Relaxed structures: Pm-3n V3Si(100) on P63/mmc V2AlC(0001)

5 cells of V3Si(100) on 15 of V2AlC(0001), with [02-1] along [7-5-20]; the film is strained by +1.2% and −2.6% in the plane and +0.7% along its normal. The learned potential PET-MAD placed the film on the substrate, for up to three pairs of terminations. DFT then relaxed up to 6 Å on each side of the interface, with the rest of the substrate held and the rest of the film rigid, and the same atoms of each slab alone.

The strained slab of Pm-3n V3Si(100) alone (25 Si and 75 V atoms), relaxed in r2SCAN+rVV10:
100
Lattice="-2.8797 9.9757 0 -10.0791 -2.4939 0 0 0 24" pbc="T T F"
Si -7.994 -1.122 6.714
Si -4.539 1.87 6.714
Si -11.162 2.369 6.714
Si -7.706 5.362 6.714
Si -4.251 8.355 6.714
V -3.687 -0.552 6.873
V -10.31 -0.053 6.873
V -2.222 0.802 6.875
V -8.846 1.3 6.875
V -6.855 2.939 6.873
V -5.39 4.293 6.875
V -12.013 4.792 6.875
V -3.399 5.932 6.873
V -10.023 6.431 6.873
V -8.558 7.785 6.874
V -6.266 0.374 7.742
V -2.811 3.367 7.742
V -9.434 3.865 7.742
V -5.978 6.858 7.742
V -12.602 7.357 7.742
V -8.774 -0.276 9.067
V -3.759 1.024 9.067
V -10.382 1.522 9.067
Si -1.227 1.621 9.082
Si -7.85 2.119 9.082
V -5.318 2.717 9.067
V -6.927 4.515 9.067
Si -4.395 5.112 9.082
Si -11.018 5.611 9.082
V -1.863 5.71 9.067
V -8.486 6.208 9.067
V -3.471 7.508 9.067
V -10.094 8.007 9.067
Si -7.562 8.604 9.082
V -5.03 9.201 9.067
V -6.266 0.374 10.2
V -2.811 3.367 10.2
V -9.434 3.866 10.2
V -5.978 6.858 10.2
V -12.602 7.357 10.2
Si -7.994 -1.122 11.4
V -3.796 -0.637 11.388
V -10.419 -0.138 11.388
V -2.114 0.886 11.387
V -8.737 1.385 11.387
Si -4.538 1.87 11.4
Si -11.162 2.369 11.4
V -6.964 2.855 11.388
V -5.281 4.377 11.387
V -11.905 4.876 11.387
Si -7.706 5.362 11.4
V -3.508 5.847 11.388
V -10.131 6.346 11.388
V -8.449 7.869 11.387
Si -4.25 8.355 11.4
V -6.267 0.375 12.581
V -2.812 3.368 12.581
V -9.435 3.866 12.581
V -5.979 6.859 12.581
V -12.603 7.358 12.581
V -8.789 -0.259 13.733
V -3.743 1.007 13.733
V -10.366 1.506 13.733
Si -1.227 1.622 13.721
Si -7.85 2.121 13.721
V -5.333 2.734 13.733
V -6.91 4.498 13.733
Si -4.395 5.114 13.721
Si -11.018 5.612 13.721
V -1.878 5.727 13.733
V -8.501 6.226 13.733
V -3.455 7.491 13.733
V -10.078 7.99 13.733
Si -7.562 8.605 13.721
V -5.045 9.218 13.733
V -6.268 0.374 14.999
V -2.812 3.366 14.999
V -9.436 3.865 14.999
V -5.98 6.858 14.999
V -12.604 7.357 14.999
V -3.872 -0.673 16.049
V -10.496 -0.174 16.049
V -2.041 0.919 16.039
V -8.664 1.418 16.039
V -7.04 2.818 16.049
V -5.209 4.411 16.039
V -11.832 4.91 16.039
V -3.584 5.811 16.049
V -10.208 6.31 16.049
V -8.376 7.902 16.039
Si -7.997 -1.122 16.06
Si -4.541 1.871 16.06
Si -11.164 2.369 16.06
Si -7.709 5.362 16.06
Si -4.253 8.355 16.06
V -6.272 0.379 17.176
V -2.817 3.371 17.176
V -9.44 3.87 17.176
V -5.984 6.863 17.176
V -12.608 7.362 17.176

The interface (30 Al, 30 C, 25 Si and 135 V atoms), relaxed in r2SCAN+rVV10:
220
Lattice="-2.8797 9.9757 0 -10.0791 -2.4939 0 0 0 35.84" pbc="T T F"
Al -10.078 -0.827 6.502
Al -7.198 -0.827 6.502
Al -4.318 -0.827 6.502
Al -8.638 1.667 6.502
Al -5.758 1.667 6.502
Al -2.878 1.667 6.502
Al -10.078 4.161 6.502
Al -7.198 4.161 6.502
Al -4.318 4.161 6.502
Al -1.438 4.161 6.502
Al -11.517 6.655 6.502
Al -8.638 6.655 6.502
Al -5.758 6.655 6.502
Al -2.878 6.655 6.502
Al -4.318 9.149 6.502
V -8.638 -1.661 8.706
V -10.078 0.833 8.706
V -7.199 0.833 8.706
V -4.319 0.833 8.706
V -1.439 0.833 8.706
V -11.518 3.327 8.706
V -8.638 3.327 8.706
V -5.759 3.327 8.706
V -2.879 3.327 8.706
V -10.078 5.821 8.706
V -7.199 5.821 8.706
V -4.319 5.821 8.706
V -8.638 8.315 8.706
V -5.759 8.315 8.706
V -2.879 8.315 8.706
C -8.639 0.004 9.83
C -5.759 0.003 9.83
C -2.88 0.004 9.83
C 0 0.004 9.83
C -10.079 2.497 9.83
C -7.199 2.497 9.83
C -4.319 2.497 9.83
C -1.44 2.497 9.83
C -11.519 4.991 9.83
C -8.639 4.991 9.83
C -5.759 4.991 9.83
C -2.88 4.991 9.83
C -10.079 7.485 9.83
C -7.199 7.485 9.83
C -4.319 7.485 9.83
V -10.079 -0.829 10.962
V -7.199 -0.829 10.962
V -4.319 -0.829 10.962
V -8.639 1.665 10.962
V -5.759 1.665 10.962
V -2.879 1.665 10.962
V -10.079 4.159 10.962
V -7.199 4.159 10.962
V -4.319 4.159 10.962
V -1.44 4.159 10.962
V -11.518 6.653 10.962
V -8.639 6.653 10.962
V -5.759 6.653 10.962
V -2.879 6.653 10.962
V -4.319 9.147 10.962
Al -8.639 -1.663 13.11
Al -10.079 0.831 13.11
Al -7.199 0.831 13.11
Al -4.32 0.831 13.11
Al -1.44 0.831 13.11
Al -11.519 3.325 13.11
Al -8.639 3.325 13.11
Al -5.759 3.325 13.11
Al -2.88 3.325 13.11
Al -10.079 5.819 13.11
Al -7.199 5.819 13.11
Al -4.32 5.819 13.11
Al -8.639 8.313 13.11
Al -5.759 8.313 13.11
Al -2.88 8.313 13.11
V -10.089 -0.842 15.234
V -7.214 -0.82 15.226
V -4.334 -0.843 15.244
V -2.896 1.674 15.246
V -11.519 6.639 15.228
V -4.296 9.131 15.226
V -8.668 1.68 15.298
V -5.762 1.675 15.262
V -10.046 4.121 15.293
V -7.191 4.153 15.317
V -4.323 4.177 15.291
V -1.434 4.17 15.283
V -8.603 6.641 15.256
V -5.752 6.632 15.288
V -2.862 6.642 15.273
C -5.748 -0.01 16.331
C -2.91 0.026 16.308
C -1.438 2.488 16.349
C -10.063 7.511 16.307
C -8.71 -0.025 16.361
C -7.209 2.494 16.423
C -4.33 2.454 16.382
C -11.499 4.984 16.368
C -8.62 4.974 16.418
C -2.883 4.987 16.426
C -12.945 7.473 16.351
C -7.189 7.497 16.399
C -4.255 7.492 16.381
C -10.082 2.479 16.486
C -5.749 4.996 16.458
V -7.234 0.744 17.402
V -1.464 0.803 17.433
V -10.059 5.884 17.403
V -5.666 8.395 17.398
V -8.607 -1.691 17.498
V -5.696 3.293 17.531
V -2.881 3.257 17.484
V -8.677 8.35 17.51
V -10.139 0.76 17.589
V -4.36 0.771 17.571
V -11.528 3.348 17.554
V -7.213 5.838 17.567
V -4.314 5.899 17.587
V -2.8 8.344 17.581
V -8.622 3.311 17.698
V -10.256 -1.543 19.243
V -6.758 1.602 19.21
V -6.682 7.868 19.173
V -3.455 4.469 19.299
V -10.067 4.749 19.273
Si -11.592 6.636 19.895
V -4.118 8.559 19.935
Si -5.277 -0.278 20.004
V -2.77 0.318 19.998
V -4.305 2.105 20.045
Si -1.806 2.686 19.984
V -9.115 7.251 19.973
V -7.72 -0.928 20.054
V -9.294 0.805 20.064
V -10.943 2.494 20.064
V -5.974 3.883 20.088
V -2.527 6.784 20.056
V -7.595 5.507 20.213
Si -5.036 6.205 20.172
Si -8.45 3.146 20.296
V -10.297 -1.558 21.241
V -6.818 1.415 21.289
V -3.404 4.426 21.298
V -10.088 4.928 21.3
V -6.622 7.92 21.27
V -6.151 -1.042 22.413
Si -8.582 -0.068 22.44
V -4.4 0.431 22.421
V -11.028 0.908 22.427
V -2.67 1.939 22.421
Si -5.134 2.927 22.45
Si -11.771 3.422 22.449
V -12.49 5.932 22.404
V -10.779 7.404 22.413
Si -4.855 9.414 22.397
V -9.348 2.406 22.505
V -7.562 3.933 22.501
V -5.878 5.436 22.471
Si -8.328 6.434 22.469
V -4.139 6.935 22.466
V -10.32 -1.57 23.624
V -6.865 1.427 23.645
V -3.414 4.426 23.633
V -10.04 4.914 23.631
V -6.562 7.927 23.632
V -7.805 -0.922 24.79
Si -5.283 -0.315 24.79
V -2.762 0.29 24.79
V -9.385 0.789 24.79
V -4.349 2.071 24.79
V -10.972 2.569 24.79
Si -1.827 2.677 24.79
Si -8.45 3.176 24.79
V -5.929 3.782 24.79
V -7.517 5.562 24.79
Si -4.995 6.169 24.79
Si -11.618 6.668 24.79
V -2.474 6.775 24.79
V -9.097 7.273 24.79
V -4.061 8.555 24.79
V -10.324 -1.565 25.955
V -6.868 1.428 25.955
V -3.413 4.421 25.955
V -10.036 4.92 25.955
V -6.58 7.912 25.955
V -6.168 -1.064 27.098
Si -8.598 -0.068 27.089
V -4.404 0.433 27.109
V -11.028 0.932 27.109
V -2.712 1.929 27.098
V -9.336 2.428 27.098
Si -5.143 2.925 27.089
Si -11.766 3.424 27.089
V -7.572 3.925 27.109
V -5.88 5.42 27.098
V -12.503 5.919 27.098
Si -8.31 6.417 27.089
V -4.117 6.917 27.109
V -10.74 7.416 27.109
Si -4.855 9.409 27.089
V -10.326 -1.562 28.401
V -6.87 1.431 28.401
V -3.414 4.424 28.401
V -10.038 4.922 28.401
V -6.582 7.915 28.401
V -7.858 -0.886 29.354
Si -5.293 -0.319 29.391
V -2.727 0.243 29.35
V -9.351 0.742 29.35
V -4.403 2.107 29.354
V -11.026 2.606 29.354
Si -1.837 2.673 29.391
Si -8.46 3.172 29.391
V -5.895 3.735 29.35
V -7.57 5.598 29.354
Si -5.005 6.165 29.391
Si -11.628 6.664 29.391
V -2.439 6.728 29.35
V -9.063 7.226 29.35
V -4.115 8.591 29.354

The strained slab of Pm-3n V3Si(100) alone (25 Si and 75 V atoms), relaxed in r2SCAN+rVV10:
100
Lattice="-2.8797 9.9757 0 -10.0791 -2.4939 0 0 0 24" pbc="T T F"
V -10.312 -1.594 6.799
V -6.857 1.398 6.799
V -3.4 4.392 6.799
V -10.023 4.891 6.799
V -6.57 7.881 6.799
Si -5.272 -0.347 7.882
Si -1.817 2.646 7.882
Si -8.44 3.144 7.881
Si -4.984 6.137 7.882
Si -11.608 6.636 7.882
V -7.803 -0.934 7.978
V -2.741 0.24 7.978
V -9.365 0.739 7.978
V -4.347 2.058 7.977
V -10.97 2.557 7.977
V -5.909 3.732 7.978
V -7.514 5.55 7.978
V -2.454 6.725 7.978
V -9.077 7.223 7.978
V -4.059 8.543 7.977
V -10.312 -1.594 8.957
V -6.856 1.399 8.957
V -3.4 4.391 8.957
V -10.024 4.89 8.957
V -6.568 7.883 8.957
V -6.15 -1.089 10.225
V -4.394 0.395 10.226
V -11.018 0.893 10.226
V -2.695 1.903 10.225
V -9.318 2.402 10.225
V -7.562 3.886 10.226
V -5.862 5.395 10.225
V -12.486 5.894 10.225
V -4.106 6.879 10.226
V -10.73 7.378 10.226
Si -8.584 -0.098 10.275
Si -5.128 2.895 10.275
Si -11.751 3.394 10.275
Si -8.296 6.387 10.275
Si -4.84 9.379 10.275
V -10.312 -1.594 11.438
V -6.857 1.399 11.438
V -3.401 4.391 11.438
V -10.024 4.89 11.438
V -6.569 7.883 11.438
V -7.793 -0.953 12.579
Si -5.271 -0.346 12.58
V -2.75 0.26 12.58
V -9.374 0.758 12.58
V -4.337 2.04 12.579
V -10.961 2.539 12.579
Si -1.816 2.647 12.58
Si -8.439 3.146 12.58
V -5.918 3.751 12.58
V -7.505 5.531 12.579
Si -4.984 6.138 12.58
Si -11.607 6.637 12.58
V -2.462 6.744 12.58
V -9.086 7.243 12.58
V -4.05 8.524 12.579
V -10.312 -1.595 13.745
V -6.857 1.397 13.745
V -3.401 4.39 13.745
V -10.024 4.889 13.745
V -6.569 7.881 13.745
V -6.157 -1.095 14.888
Si -8.587 -0.098 14.878
V -4.393 0.403 14.898
V -11.016 0.901 14.898
V -2.701 1.898 14.888
V -9.324 2.397 14.888
Si -5.131 2.894 14.878
Si -11.755 3.393 14.878
V -7.561 3.894 14.898
V -5.869 5.39 14.888
V -12.492 5.888 14.888
Si -8.299 6.386 14.878
V -4.105 6.887 14.898
V -10.729 7.386 14.898
Si -4.843 9.379 14.878
V -10.314 -1.593 16.19
V -6.859 1.4 16.19
V -3.403 4.393 16.19
V -10.026 4.891 16.19
V -6.571 7.884 16.19
V -7.847 -0.917 17.143
V -2.716 0.213 17.14
V -9.339 0.711 17.14
V -4.391 2.076 17.143
V -11.015 2.575 17.143
V -5.884 3.704 17.14
V -7.559 5.567 17.143
V -2.428 6.697 17.14
V -9.051 7.196 17.14
V -4.103 8.56 17.143
Si -5.281 -0.35 17.181
Si -1.825 2.642 17.181
Si -8.449 3.141 17.181
Si -4.993 6.134 17.181
Si -11.617 6.633 17.181
